Relaxed structures from a DFT study of Al substituting for Ni at the coincidence interface of NiAl(110) with Ta-terminated WC-type TaN(0001)

They can include metastable forms and reference structures, such as a clean host or a free molecule. Learned potentials proposed many of the starting structures, and made any amorphous part.

A periodic cell (Al79N60Ni77Ta80), relaxed in r2SCAN with the first 66 atoms held:
296
Lattice="-8.5906 8.0993 0 -5.7271 -12.149 0 -0.0582 0.4346 23.472" pbc="T T T"
Ni -6.718 -8.091 0.208
Ni -8.602 -3.862 0.227
Ni -9.191 -7.837 0.317
Ni -6.102 -4.305 0.259
Ni -3.56 -4.176 0.258
Ni -12.082 -3.805 0.308
Ni -11.728 -0.152 0.332
Ni -0.564 -0.095 0.284
Ni -8.913 0.208 0.302
Ni -9.167 4.173 0.252
Ni -5.968 4.305 0.345
Al -4.942 -9.923 0.364
Al -4.818 -6.424 0.356
Al -10.448 -5.653 0.384
Al -2.179 -2.166 0.442
Al -10.343 -2.115 0.378
Al -7.555 -1.764 0.414
Al -1.997 1.885 0.4
Al -10.459 2.085 0.374
Al -7.443 2.376 0.408
Al -7.668 6.096 0.378
Al -4.993 -2.033 0.492
Ni -3.462 -0.178 0.512
Ni -6.156 0.343 0.475
Al -4.598 2.141 0.517
Al -7.687 -6.005 0.758
N -4.347 -6.405 20.047
N -5.057 -9.253 20.054
N -7.192 -7.238 20.104
N -9.377 -5.212 20.108
N -6.496 -4.389 20.088
N -3.619 -3.574 20.053
N -11.529 -3.186 20.069
N -8.662 -2.391 20.101
N -5.774 -1.571 20.094
N -2.891 -0.736 20.09
N -10.801 -0.348 20.075
N -7.946 0.446 20.101
N -5.075 1.257 20.11
N -2.199 2.089 20.079
N -10.095 2.502 20.054
N -7.24 3.281 20.074
N -4.354 4.089 20.077
N -9.35 5.323 20.077
N -6.504 6.116 20.08
N -8.64 8.171 20.066
Ta -6.258 -10.439 21.516
Ta -8.389 -8.433 21.543
Ta -5.473 -7.631 21.539
Ta -10.57 -6.49 21.504
Ta -4.807 -4.744 21.475
Ta -12.706 -4.4 21.525
Ta -6.971 -2.798 21.55
Ta -4.045 -1.955 21.532
Ta -12.017 -1.556 21.528
Ta -1.183 -1.141 21.531
Ta -9.159 -0.771 21.541
Ta -11.3 1.288 21.519
Ta -8.502 2.066 21.524
Ta -5.632 2.887 21.543
Ta -10.563 4.123 21.522
Ta -7.689 4.861 21.549
Ta -7.681 -5.612 21.599
Ta -9.924 -3.611 21.555
Ta -6.274 0.002 21.598
Ta -3.388 0.92 21.597
Ni -3.379 -6.091 2.349
Ni -11.927 -1.964 2.338
Ni -6.307 -10.099 2.405
Al -4.814 -8.108 2.39
Ni -11.888 -5.926 2.371
Al -13.412 -3.978 2.353
Al -4.807 -4.039 2.409
Al -1.97 -4.031 2.374
Al -10.443 -3.912 2.397
Ni -8.962 -1.914 2.428
Al -1.961 0.002 2.422
Al -10.435 0.066 2.374
Ni -9.021 2.137 2.377
Al -7.605 4.191 2.377
Ni -9.128 6.123 2.375
Al -7.698 -8.055 2.472
Ni -6.159 -6.059 2.534
Al -7.579 -3.95 2.461
Ni -3.464 -1.998 2.505
Ni -6.222 -1.908 2.539
Al -7.606 0.147 2.451
Al -4.803 0.088 2.517
Ni -3.338 2.073 2.521
Ni -6.151 2.159 2.493
Al -4.757 4.169 2.452
Ni -9.13 -5.974 2.573
Al -4.789 -10.04 4.381
Ni -11.942 -3.929 4.371
Ni -3.371 -3.946 4.424
Al -1.934 -1.951 4.434
Al -10.479 -1.934 4.405
Ni -11.911 0.063 4.387
Ni -0.506 0.067 4.405
Al -10.5 2.114 4.398
Ni -9.071 4.151 4.377
Al -7.634 6.168 4.389
Al -7.653 -10.04 4.479
Ni -9.099 -7.993 4.514
Ni -6.219 -8.013 4.452
Al -10.534 -5.965 4.502
Al -7.64 -5.988 4.509
Al -4.746 -6.006 4.465
Ni -9.049 -3.965 4.465
Ni -6.205 -3.994 4.482
Al -7.634 -1.933 4.516
Al -4.814 -1.933 4.535
Ni -9.05 0.101 4.457
Ni -6.219 0.117 4.54
Ni -3.366 0.073 4.508
Al -7.641 2.137 4.468
Al -4.772 2.121 4.525
Ni -6.194 4.133 4.455
Ni -6.208 -9.988 6.421
Al -4.755 -7.981 6.425
Ni -3.334 -5.937 6.448
Al -13.388 -3.934 6.383
Al -10.512 -3.949 6.448
Ni -11.937 -1.927 6.396
Al -10.502 0.106 6.432
Al -7.61 4.14 6.448
Al -10.491 4.156 6.427
Ni -9.068 6.17 6.402
Al -7.638 -7.976 6.502
Ni -9.075 -5.969 6.536
Ni -6.2 -5.974 6.517
Ni -11.956 -5.943 6.473
Al -7.64 -3.941 6.529
Al -4.807 -3.928 6.472
Ni -9.082 -1.935 6.492
Ni -3.335 -1.921 6.497
Al -7.66 0.099 6.538
Al -1.914 0.116 6.457
Ni -9.084 2.136 6.468
Ni -6.203 2.097 6.535
Ni -3.339 2.153 6.523
Ni -6.23 -1.899 6.575
Al -4.768 0.106 6.561
Al -4.803 4.153 6.554
Al -4.804 -9.972 8.404
Ni -12.029 -3.938 8.4
Ni -3.384 -3.887 8.392
Ni -11.916 0.093 8.419
Ni -0.478 0.153 8.404
Ni -9.004 4.136 8.397
Al -7.699 6.179 8.413
Al -7.59 -9.94 8.521
Ni -6.151 -7.904 8.477
Al -10.537 -5.993 8.508
Al -4.743 -5.905 8.501
Ni -9.121 -3.949 8.533
Al -10.524 -1.952 8.46
Al -1.849 -1.877 8.477
Ni -9.156 0.082 8.526
Ni -3.234 0.15 8.545
Al -10.543 2.123 8.48
Al -7.676 2.073 8.523
Ni -9.031 -7.959 8.553
Al -7.626 -5.896 8.572
Ni -6.182 -3.873 8.584
Al -7.685 -1.913 8.582
Al -4.736 -1.845 8.559
Ni -6.228 0.112 8.615
Al -4.721 2.122 8.575
Ni -6.257 4.105 8.672
Al -10.509 4.197 10.198
Ni -12.021 -2.037 10.347
Al -10.724 -3.988 10.434
Al -13.558 -3.846 10.444
Ni -6.125 -9.689 10.511
Al -4.587 -7.875 10.454
Al -10.586 -0.081 10.54
Al -1.81 0.275 10.545
Al -7.478 -7.683 10.559
Ni -5.983 -5.773 10.602
Ni -3.467 -5.712 10.622
Al -7.7 -4 10.576
Al -4.732 -3.581 10.574
Ni -9.135 -2.043 10.65
Al -4.646 -0.048 10.577
Al -7.826 0.266 10.589
Ni -6.016 1.935 10.61
Al -7.788 3.654 10.636
Al -4.625 4.077 10.589
Ni -9.287 -5.876 10.7
Ni -2.902 -1.8 10.718
Ni -6.384 -1.74 10.655
Ni -3.147 2.237 10.669
Ni -8.908 5.935 10.682
Al -6.454 5.968 10.737
Ni -9.636 2.067 10.78
Ta -6.294 -10.526 12.838
Ta -11.988 -1.521 12.804
Ta -10.556 4.1 12.827
Ta -8.481 -8.471 12.92
Ta -5.638 -7.65 12.888
Ta -10.545 -6.418 12.928
Ta -7.682 -5.667 12.884
Ta -4.846 -4.871 12.919
Ta -12.641 -4.4 12.888
Ta -9.776 -3.583 12.892
Ta -6.975 -2.779 12.903
Ta -4.19 -1.992 12.874
Ta -1.252 -1.19 12.891
Ta -9.116 -0.726 12.904
Ta -6.278 0.065 12.9
Ta -3.424 0.847 12.892
Ta -11.258 1.279 12.878
Ta -8.339 2.073 12.906
Ta -5.57 2.915 12.907
Ta -7.675 4.95 12.988
N -5.076 -9.276 14.314
N -4.358 -6.443 14.348
N -3.652 -3.596 14.32
N -11.485 -3.173 14.329
N -2.933 -0.773 14.333
N -10.794 -0.349 14.334
N -2.218 2.062 14.343
N -10.059 2.474 14.322
N -9.366 5.322 14.349
N -8.645 8.141 14.332
N -7.236 -7.25 14.364
N -9.342 -5.212 14.355
N -6.504 -4.417 14.352
N -8.64 -2.365 14.354
N -5.8 -1.569 14.36
N -7.917 0.457 14.376
N -5.069 1.272 14.356
N -7.207 3.302 14.394
N -4.359 4.111 14.385
N -6.481 6.137 14.389
Ta -11.988 -1.566 15.742
Ta -10.559 4.102 15.745
Ta -6.26 -10.481 15.752
Ta -8.411 -8.457 15.785
Ta -5.547 -7.651 15.762
Ta -10.553 -6.42 15.795
Ta -7.693 -5.617 15.782
Ta -4.831 -4.811 15.768
Ta -12.7 -4.392 15.768
Ta -9.837 -3.585 15.773
Ta -6.978 -2.784 15.781
Ta -4.116 -1.974 15.765
Ta -1.254 -1.161 15.766
Ta -9.124 -0.754 15.778
Ta -6.261 0.054 15.786
Ta -3.399 0.858 15.776
Ta -11.273 1.267 15.758
Ta -8.408 2.081 15.783
Ta -5.544 2.888 15.793
Ta -7.693 4.917 15.8
N -5.065 -9.263 17.197
N -7.216 -7.235 17.222
N -4.353 -6.43 17.2
N -9.357 -5.209 17.227
N -6.505 -4.404 17.22
N -3.633 -3.587 17.2
N -11.509 -3.182 17.207
N -8.647 -2.377 17.223
N -5.783 -1.567 17.223
N -2.92 -0.754 17.215
N -10.796 -0.353 17.205
N -7.93 0.454 17.226
N -5.066 1.263 17.23
N -2.203 2.074 17.215
N -10.082 2.486 17.201
N -7.216 3.289 17.23
N -4.352 4.097 17.23
N -9.368 5.32 17.21
N -6.498 6.133 17.224
N -8.645 8.156 17.203
Ta -6.259 -10.468 18.643
Ta -5.544 -7.633 18.648
Ta -4.83 -4.798 18.637
Ta -11.989 -1.562 18.643
Ta -11.274 1.274 18.641
Ta -10.556 4.113 18.639
Ta -8.407 -8.45 18.666
Ta -10.556 -6.429 18.663
Ta -7.693 -5.615 18.683
Ta -12.704 -4.399 18.65
Ta -9.843 -3.593 18.665
Ta -6.981 -2.78 18.669
Ta -4.11 -1.96 18.657
Ta -1.247 -1.152 18.654
Ta -9.128 -0.76 18.663
Ta -6.261 0.049 18.68
Ta -3.396 0.866 18.674
Ta -8.414 2.074 18.659
Ta -5.547 2.878 18.673
Ta -7.696 4.914 18.663

A periodic cell (Al79N60Ni77Ta80), relaxed in r2SCAN with the first 66 atoms held:
296
Lattice="-8.5906 8.0993 0 -5.7271 -12.149 0 -0.0582 0.4346 23.472" pbc="T T T"
Ni -6.718 -8.091 0.208
Ni -8.602 -3.862 0.227
Ni -9.191 -7.837 0.317
Ni -6.102 -4.305 0.259
Ni -3.56 -4.176 0.258
Ni -12.082 -3.805 0.308
Ni -11.728 -0.152 0.332
Ni -0.564 -0.095 0.284
Ni -8.913 0.208 0.302
Ni -9.167 4.173 0.252
Ni -5.968 4.305 0.345
Al -4.942 -9.923 0.364
Al -4.818 -6.424 0.356
Al -10.448 -5.653 0.384
Al -2.179 -2.166 0.442
Al -10.343 -2.115 0.378
Al -7.555 -1.764 0.414
Al -1.997 1.885 0.4
Al -10.459 2.085 0.374
Al -7.443 2.376 0.408
Al -7.668 6.096 0.378
Al -4.993 -2.033 0.492
Ni -3.462 -0.178 0.512
Ni -6.156 0.343 0.475
Al -4.598 2.141 0.517
Al -7.687 -6.005 0.758
N -4.347 -6.405 20.047
N -5.057 -9.253 20.054
N -7.192 -7.238 20.104
N -9.377 -5.212 20.108
N -6.496 -4.389 20.088
N -3.619 -3.574 20.053
N -11.529 -3.186 20.069
N -8.662 -2.391 20.101
N -5.774 -1.571 20.094
N -2.891 -0.736 20.09
N -10.801 -0.348 20.075
N -7.946 0.446 20.101
N -5.075 1.257 20.11
N -2.199 2.089 20.079
N -10.095 2.502 20.054
N -7.24 3.281 20.074
N -4.354 4.089 20.077
N -9.35 5.323 20.077
N -6.504 6.116 20.08
N -8.64 8.171 20.066
Ta -6.258 -10.439 21.516
Ta -8.389 -8.433 21.543
Ta -5.473 -7.631 21.539
Ta -10.57 -6.49 21.504
Ta -4.807 -4.744 21.475
Ta -12.706 -4.4 21.525
Ta -6.971 -2.798 21.55
Ta -4.045 -1.955 21.532
Ta -12.017 -1.556 21.528
Ta -1.183 -1.141 21.531
Ta -9.159 -0.771 21.541
Ta -11.3 1.288 21.519
Ta -8.502 2.066 21.524
Ta -5.632 2.887 21.543
Ta -10.563 4.123 21.522
Ta -7.689 4.861 21.549
Ta -7.681 -5.612 21.599
Ta -9.924 -3.611 21.555
Ta -6.274 0.002 21.598
Ta -3.388 0.92 21.597
Ni -3.374 -6.102 2.347
Ni -11.925 -1.972 2.337
Ni -6.298 -10.111 2.404
Al -4.813 -8.115 2.393
Ni -11.879 -5.937 2.377
Al -13.402 -3.99 2.357
Al -4.8 -4.05 2.409
Al -1.955 -4.041 2.371
Al -10.438 -3.922 2.401
Ni -8.958 -1.924 2.424
Al -1.949 -0.009 2.425
Al -10.429 0.055 2.369
Al -7.596 0.133 2.447
Ni -9.008 2.122 2.371
Al -7.596 4.181 2.377
Ni -9.116 6.116 2.379
Al -7.691 -8.066 2.476
Ni -6.16 -6.067 2.536
Al -7.58 -3.964 2.467
Ni -3.447 -2.009 2.504
Ni -6.215 -1.927 2.535
Al -4.794 0.074 2.514
Ni -6.141 2.144 2.492
Ni -3.328 2.06 2.525
Al -4.748 4.156 2.454
Ni -9.125 -5.984 2.585
Ni -11.931 -3.953 4.382
Ni -3.346 -3.97 4.414
Al -13.373 -1.961 4.383
Al -10.473 -1.959 4.4
Al -1.905 -1.973 4.445
Ni -11.901 0.045 4.382
Ni -0.483 0.044 4.412
Ni -9.037 0.072 4.446
Al -10.482 2.089 4.384
Ni -9.049 4.117 4.378
Ni -6.183 4.109 4.448
Al -7.62 6.144 4.406
Al -7.634 -10.063 4.486
Ni -9.088 -8.017 4.524
Ni -6.212 -8.027 4.463
Al -10.532 -5.991 4.519
Al -7.635 -6.012 4.521
Al -4.737 -6.027 4.461
Ni -9.051 -3.991 4.487
Ni -6.2 -4.015 4.483
Al -7.626 -1.963 4.505
Al -4.788 -1.96 4.519
Ni -3.345 0.049 4.506
Ni -6.204 0.083 4.529
Al -7.621 2.109 4.465
Al -4.762 2.095 4.529
Ni -6.178 -10.025 6.441
Al -4.73 -8.017 6.429
Ni -3.302 -5.972 6.425
Al -13.359 -3.975 6.409
Al -4.776 -3.97 6.447
Ni -11.93 -1.964 6.383
Al -10.487 0.07 6.419
Al -10.464 4.132 6.413
Al -7.594 4.11 6.444
Ni -9.026 6.142 6.448
Al -7.618 -8.017 6.516
Ni -11.944 -5.982 6.518
Ni -6.184 -6.01 6.522
Al -10.49 -3.999 6.486
Al -7.642 -3.991 6.546
Ni -9.07 -1.97 6.472
Ni -3.317 -1.952 6.495
Ni -6.194 -1.946 6.524
Al -7.639 0.066 6.521
Al -1.89 0.082 6.46
Ni -9.067 2.101 6.453
Ni -3.322 2.113 6.523
Ni -9.076 -6.031 6.552
Al -4.755 0.074 6.555
Ni -6.194 2.064 6.55
Al -4.788 4.112 6.553
Ni -11.99 -4.009 8.442
Ni -3.357 -3.939 8.369
Al -10.548 -1.999 8.406
Al -13.333 -1.936 8.44
Ni -11.874 0.058 8.435
Ni -0.457 0.125 8.411
Ni -8.995 4.097 8.387
Al -7.581 -9.979 8.518
Ni -6.095 -7.966 8.486
Al -4.699 -5.972 8.476
Ni -6.117 -3.959 8.531
Al -7.604 -1.97 8.488
Al -4.715 -1.891 8.547
Al -1.827 -1.908 8.481
Ni -9.128 0.03 8.493
Ni -3.231 0.107 8.533
Al -7.674 2.034 8.535
Al -10.509 2.085 8.457
Al -7.644 6.105 8.536
Ni -9.03 -8 8.573
Al -10.539 -6.056 8.566
Al -7.605 -5.959 8.565
Ni -6.226 0.068 8.617
Al -4.707 2.081 8.583
Ni -6.237 4.032 8.605
Ni -9.107 -3.964 8.664
Al -10.492 4.156 10.185
Al -13.563 -4.007 10.443
Ni -11.916 -2.22 10.437
Ni -6.103 -9.801 10.469
Al -4.551 -8.004 10.484
Al -7.438 -7.786 10.546
Al -4.66 -3.647 10.546
Al -10.572 -0.049 10.546
Al -1.829 0.261 10.542
Ni -5.889 -5.926 10.58
Ni -3.402 -5.798 10.573
Al -10.826 -4.326 10.58
Al -7.44 -4.144 10.581
Ni -6.382 -1.798 10.623
Al -4.643 -0.089 10.574
Al -7.803 0.272 10.597
Ni -5.983 1.898 10.627
Al -7.678 3.711 10.597
Al -4.718 4.127 10.584
Ni -9.11 -5.954 10.691
Al -9.081 -2.192 10.693
Ni -2.912 -1.834 10.703
Ni -9.557 2.078 10.744
Ni -3.173 2.244 10.661
Ni -8.977 5.893 10.701
Ni -6.472 5.897 10.717
Ta -6.304 -10.524 12.831
Ta -12.008 -1.505 12.832
Ta -10.571 4.106 12.82
Ta -8.507 -8.457 12.911
Ta -5.648 -7.649 12.893
Ta -10.562 -6.409 12.904
Ta -7.689 -5.669 12.897
Ta -4.875 -4.868 12.909
Ta -12.656 -4.396 12.895
Ta -9.798 -3.575 12.926
Ta -7.008 -2.774 12.91
Ta -4.2 -1.999 12.869
Ta -1.261 -1.187 12.885
Ta -9.133 -0.697 12.928
Ta -6.285 0.06 12.898
Ta -3.439 0.853 12.889
Ta -11.28 1.293 12.875
Ta -8.338 2.1 12.894
Ta -5.575 2.916 12.911
Ta -7.682 4.969 12.955
N -5.087 -9.273 14.321
N -4.369 -6.439 14.348
N -3.663 -3.593 14.316
N -11.502 -3.163 14.339
N -2.944 -0.77 14.329
N -10.809 -0.338 14.344
N -2.232 2.068 14.337
N -10.068 2.483 14.319
N -9.371 5.328 14.341
N -8.653 8.147 14.331
N -7.246 -7.25 14.37
N -9.355 -5.214 14.36
N -6.518 -4.41 14.357
N -8.65 -2.356 14.376
N -5.807 -1.567 14.359
N -7.923 0.47 14.376
N -5.079 1.273 14.355
N -7.215 3.316 14.386
N -4.372 4.12 14.38
N -6.491 6.141 14.37
Ta -10.566 4.107 15.741
Ta -6.27 -10.478 15.751
Ta -8.42 -8.454 15.782
Ta -5.556 -7.647 15.765
Ta -10.561 -6.416 15.789
Ta -7.703 -5.614 15.786
Ta -4.839 -4.807 15.765
Ta -12.709 -4.388 15.766
Ta -9.846 -3.58 15.782
Ta -6.986 -2.779 15.787
Ta -4.124 -1.971 15.762
Ta -11.997 -1.56 15.753
Ta -1.263 -1.157 15.762
Ta -9.132 -0.746 15.786
Ta -6.267 0.058 15.786
Ta -3.408 0.861 15.773
Ta -11.28 1.275 15.758
Ta -8.415 2.089 15.778
Ta -5.553 2.894 15.79
Ta -7.701 4.923 15.79
N -5.073 -9.26 17.199
N -7.223 -7.233 17.223
N -4.358 -6.425 17.201
N -9.364 -5.207 17.229
N -6.51 -4.401 17.222
N -3.638 -3.584 17.198
N -11.515 -3.18 17.211
N -8.653 -2.372 17.229
N -5.788 -1.564 17.224
N -2.925 -0.751 17.213
N -10.802 -0.347 17.209
N -7.934 0.46 17.227
N -5.071 1.266 17.229
N -2.21 2.076 17.213
N -10.086 2.491 17.2
N -7.221 3.293 17.227
N -4.358 4.1 17.227
N -9.373 5.323 17.207
N -6.504 6.135 17.22
N -8.651 8.159 17.202
Ta -6.262 -10.467 18.643
Ta -5.547 -7.631 18.648
Ta -4.832 -4.796 18.637
Ta -12.707 -4.398 18.65
Ta -11.992 -1.56 18.645
Ta -11.277 1.277 18.641
Ta -10.558 4.115 18.637
Ta -8.411 -8.449 18.665
Ta -10.56 -6.428 18.661
Ta -7.696 -5.614 18.684
Ta -9.846 -3.591 18.668
Ta -6.983 -2.778 18.671
Ta -4.112 -1.959 18.656
Ta -1.25 -1.15 18.652
Ta -9.13 -0.757 18.666
Ta -6.263 0.051 18.68
Ta -3.399 0.868 18.673
Ta -8.416 2.077 18.658
Ta -5.55 2.88 18.671
Ta -7.698 4.916 18.66

A periodic cell (Al79N60Ni77Ta80), relaxed in r2SCAN with the first 66 atoms held:
296
Lattice="-8.5906 8.0993 0 -5.7271 -12.149 0 -0.0582 0.4346 23.472" pbc="T T T"
Ni -6.718 -8.091 0.208
Ni -8.602 -3.862 0.227
Ni -9.191 -7.837 0.317
Ni -6.102 -4.305 0.259
Ni -3.56 -4.176 0.258
Ni -12.082 -3.805 0.308
Ni -11.728 -0.152 0.332
Ni -0.564 -0.095 0.284
Ni -8.913 0.208 0.302
Ni -9.167 4.173 0.252
Ni -5.968 4.305 0.345
Al -4.942 -9.923 0.364
Al -4.818 -6.424 0.356
Al -10.448 -5.653 0.384
Al -2.179 -2.166 0.442
Al -10.343 -2.115 0.378
Al -7.555 -1.764 0.414
Al -1.997 1.885 0.4
Al -10.459 2.085 0.374
Al -7.443 2.376 0.408
Al -7.668 6.096 0.378
Al -4.993 -2.033 0.492
Ni -3.462 -0.178 0.512
Ni -6.156 0.343 0.475
Al -4.598 2.141 0.517
Al -7.687 -6.005 0.758
N -4.347 -6.405 20.047
N -5.057 -9.253 20.054
N -7.192 -7.238 20.104
N -9.377 -5.212 20.108
N -6.496 -4.389 20.088
N -3.619 -3.574 20.053
N -11.529 -3.186 20.069
N -8.662 -2.391 20.101
N -5.774 -1.571 20.094
N -2.891 -0.736 20.09
N -10.801 -0.348 20.075
N -7.946 0.446 20.101
N -5.075 1.257 20.11
N -2.199 2.089 20.079
N -10.095 2.502 20.054
N -7.24 3.281 20.074
N -4.354 4.089 20.077
N -9.35 5.323 20.077
N -6.504 6.116 20.08
N -8.64 8.171 20.066
Ta -6.258 -10.439 21.516
Ta -8.389 -8.433 21.543
Ta -5.473 -7.631 21.539
Ta -10.57 -6.49 21.504
Ta -4.807 -4.744 21.475
Ta -12.706 -4.4 21.525
Ta -6.971 -2.798 21.55
Ta -4.045 -1.955 21.532
Ta -12.017 -1.556 21.528
Ta -1.183 -1.141 21.531
Ta -9.159 -0.771 21.541
Ta -11.3 1.288 21.519
Ta -8.502 2.066 21.524
Ta -5.632 2.887 21.543
Ta -10.563 4.123 21.522
Ta -7.689 4.861 21.549
Ta -7.681 -5.612 21.599
Ta -9.924 -3.611 21.555
Ta -6.274 0.002 21.598
Ta -3.388 0.92 21.597
Ni -3.377 -6.107 2.346
Ni -11.931 -1.976 2.333
Ni -6.298 -10.12 2.404
Al -4.817 -8.119 2.394
Ni -11.88 -5.951 2.379
Al -4.806 -4.056 2.409
Al -13.402 -3.998 2.354
Al -1.964 -4.045 2.369
Al -10.446 -3.928 2.395
Ni -8.962 -1.931 2.423
Al -1.951 -0.017 2.426
Al -10.433 0.05 2.369
Ni -9.014 2.117 2.372
Al -7.599 4.175 2.372
Ni -9.118 6.108 2.378
Al -7.695 -8.076 2.475
Ni -6.165 -6.073 2.539
Al -7.587 -3.972 2.466
Ni -3.456 -2.014 2.505
Ni -6.224 -1.937 2.537
Al -7.602 0.125 2.45
Al -4.805 0.064 2.517
Ni -3.331 2.042 2.522
Ni -6.148 2.137 2.491
Al -4.75 4.145 2.454
Ni -9.132 -5.993 2.582
Ni -11.936 -3.968 4.377
Ni -3.358 -3.975 4.418
Al -13.369 -1.971 4.389
Al -10.492 -1.969 4.39
Al -1.91 -1.983 4.437
Ni -11.905 0.036 4.38
Ni -0.478 0.033 4.41
Al -10.493 2.08 4.389
Ni -9.058 4.11 4.364
Ni -6.192 4.091 4.446
Al -7.623 6.131 4.401
Al -7.636 -10.076 4.485
Ni -9.092 -8.036 4.522
Ni -6.214 -8.039 4.464
Al -10.537 -6.01 4.521
Al -7.647 -6.028 4.521
Al -4.74 -6.039 4.464
Ni -9.067 -4.003 4.471
Ni -6.211 -4.029 4.48
Al -7.639 -1.975 4.509
Al -4.807 -1.97 4.525
Ni -3.357 0.035 4.505
Ni -9.052 0.06 4.455
Ni -6.22 0.069 4.546
Al -7.638 2.094 4.461
Al -4.766 2.078 4.52
Ni -6.171 -10.043 6.439
Al -4.728 -8.036 6.427
Ni -3.315 -5.98 6.442
Al -13.358 -3.993 6.407
Al -4.797 -3.984 6.449
Ni -11.916 -1.984 6.41
Ni -9.127 -1.993 6.445
Al -10.496 0.055 6.439
Al -1.887 0.067 6.443
Al -10.472 4.112 6.406
Al -7.613 4.089 6.438
Ni -9.034 6.124 6.439
Al -7.631 -8.039 6.511
Ni -11.963 -6.017 6.513
Ni -6.19 -6.029 6.522
Al -10.515 -4.024 6.475
Al -7.658 -4.017 6.521
Ni -6.223 -1.972 6.548
Ni -3.316 -1.964 6.477
Al -7.656 0.039 6.541
Ni -9.079 2.079 6.458
Ni -6.206 2.057 6.509
Ni -3.34 2.083 6.522
Ni -9.089 -6.043 6.57
Al -4.785 0.053 6.566
Al -4.795 4.092 6.55
Ni -12.002 -4.051 8.448
Ni -3.368 -3.966 8.354
Al -13.321 -1.966 8.444
Al -7.753 -2.039 8.445
Ni -11.883 0.029 8.437
Ni -0.462 0.104 8.403
Ni -9.019 4.071 8.385
Al -7.582 -10.001 8.508
Ni -6.103 -7.999 8.463
Al -4.727 -5.99 8.489
Ni -6.164 -3.96 8.54
Al -10.529 -2.056 8.512
Al -4.686 -1.907 8.52
Al -1.83 -1.933 8.469
Ni -9.136 -0.018 8.54
Ni -3.212 0.092 8.494
Al -10.52 2.049 8.483
Al -7.67 2.014 8.494
Al -7.662 6.071 8.533
Ni -9.038 -8.033 8.577
Al -10.567 -6.105 8.568
Al -7.606 -5.99 8.567
Ni -9.138 -4.062 8.575
Al -4.733 2.057 8.562
Ni -6.261 4.001 8.601
Ni -6.297 -0.029 8.738
Al -10.534 4.126 10.182
Ni -6.094 -9.841 10.449
Al -13.567 -4.062 10.435
Al -4.586 -8.012 10.462
Al -7.418 -7.835 10.537
Al -10.742 -4.307 10.527
Al -4.674 -3.731 10.516
Ni -11.957 -2.287 10.502
Al -4.527 0.059 10.539
Al -1.822 0.232 10.538
Ni -6.006 -5.868 10.578
Ni -3.486 -5.834 10.617
Al -7.682 -4.072 10.588
Ni -9.06 -2.082 10.636
Al -10.598 -0.162 10.561
Al -7.935 0.417 10.628
Ni -6.023 1.915 10.612
Al -7.736 3.697 10.588
Al -4.749 4.111 10.578
Ni -9.075 -6.037 10.685
Ni -2.989 -1.862 10.659
Al -6.407 -1.697 10.663
Ni -3.173 2.239 10.654
Ni -9.029 5.868 10.691
Ni -6.494 5.918 10.711
Ni -9.675 2.063 10.825
Ta -6.293 -10.521 12.824
Ta -12 -1.498 12.844
Ta -10.564 4.114 12.825
Ta -8.505 -8.451 12.908
Ta -5.626 -7.638 12.891
Ta -10.559 -6.402 12.891
Ta -7.686 -5.673 12.891
Ta -4.858 -4.868 12.923
Ta -12.641 -4.383 12.887
Ta -9.789 -3.545 12.894
Ta -7.007 -2.805 12.948
Ta -4.197 -1.992 12.856
Ta -1.252 -1.184 12.883
Ta -9.112 -0.714 12.912
Ta -6.274 0.075 12.899
Ta -3.426 0.86 12.905
Ta -11.265 1.281 12.885
Ta -8.339 2.107 12.911
Ta -5.574 2.916 12.912
Ta -7.677 4.977 12.947
N -5.084 -9.269 14.325
N -9.354 -5.199 14.347
N -3.659 -3.59 14.316
N -11.489 -3.158 14.333
N -2.939 -0.767 14.331
N -10.791 -0.339 14.347
N -2.226 2.073 14.338
N -10.064 2.486 14.324
N -9.365 5.331 14.34
N -8.645 8.152 14.327
N -7.242 -7.247 14.366
N -4.36 -6.436 14.355
N -6.511 -4.417 14.364
N -8.651 -2.354 14.37
N -5.798 -1.56 14.366
N -7.92 0.47 14.376
N -5.073 1.281 14.361
N -7.211 3.322 14.387
N -4.37 4.127 14.373
N -6.485 6.147 14.364
Ta -6.266 -10.475 15.749
Ta -10.561 4.11 15.743
Ta -8.417 -8.451 15.78
Ta -5.553 -7.646 15.765
Ta -10.558 -6.411 15.783
Ta -7.7 -5.613 15.785
Ta -4.834 -4.805 15.771
Ta -12.704 -4.384 15.762
Ta -9.842 -3.579 15.775
Ta -6.98 -2.777 15.792
Ta -4.119 -1.968 15.763
Ta -11.991 -1.558 15.754
Ta -1.257 -1.154 15.761
Ta -9.126 -0.744 15.785
Ta -6.263 0.06 15.787
Ta -3.403 0.864 15.777
Ta -11.274 1.276 15.763
Ta -8.41 2.092 15.782
Ta -5.548 2.898 15.79
Ta -7.696 4.927 15.788
N -5.07 -9.258 17.2
N -7.22 -7.232 17.222
N -4.355 -6.425 17.203
N -9.362 -5.205 17.226
N -6.508 -4.401 17.224
N -3.635 -3.582 17.2
N -11.512 -3.178 17.209
N -8.65 -2.372 17.227
N -5.785 -1.562 17.226
N -2.922 -0.75 17.214
N -10.797 -0.347 17.21
N -7.931 0.461 17.228
N -5.068 1.269 17.23
N -2.206 2.079 17.214
N -10.083 2.493 17.202
N -7.217 3.297 17.227
N -4.355 4.103 17.225
N -9.369 5.326 17.207
N -6.501 6.138 17.217
N -8.648 8.161 17.201
Ta -6.261 -10.466 18.643
Ta -5.546 -7.63 18.649
Ta -4.831 -4.796 18.639
Ta -12.706 -4.397 18.648
Ta -11.99 -1.56 18.646
Ta -11.275 1.277 18.643
Ta -10.556 4.116 18.638
Ta -8.409 -8.447 18.664
Ta -10.558 -6.426 18.659
Ta -7.695 -5.613 18.684
Ta -9.844 -3.591 18.667
Ta -6.982 -2.777 18.672
Ta -4.11 -1.957 18.657
Ta -1.248 -1.149 18.652
Ta -9.128 -0.757 18.666
Ta -6.262 0.052 18.681
Ta -3.397 0.869 18.674
Ta -8.414 2.078 18.659
Ta -5.549 2.882 18.671
Ta -7.696 4.917 18.659
